Relaxed point defects in Ti5Nb5Ge6 (Amm2)

Each is one defect in a periodic cell, named by the atoms that it adds and removes. Nearby atoms may have rearranged, and its site needn't be the most stable one. Unless it was free, the lattice is the bulk crystal's, which may come from another functional.

One interstitial He atom (Ge6HeNb5Ti5), relaxed in r2SCAN with the lattice free:
17
Lattice="5.2267 0 0 0 0.0001 7.6029 0 -6.6538 11.4043" pbc="T T T"
Nb 2.684 -1.689 2.93
Nb 0.071 -1.514 4.841
Ge 2.684 -2.475 5.426
Ti 1.389 -2.143 7.754
Ti 3.98 -2.143 7.754
Nb 0.071 -4.98 8.642
Ge 2.684 -4.018 9.228
Ge 0.071 -2.591 10.026
Ti 1.389 -4.35 11.555
Ti 3.98 -4.35 11.555
Ge 2.684 -6.574 12.375
Nb 0.071 -6.574 13.618
Ge 0.071 -3.902 13.827
Nb 2.684 -4.804 14.334
He 2.685 -6.573 15.426
Ti 2.684 -6.573 17.34
Ge 0.071 -6.574 18.384
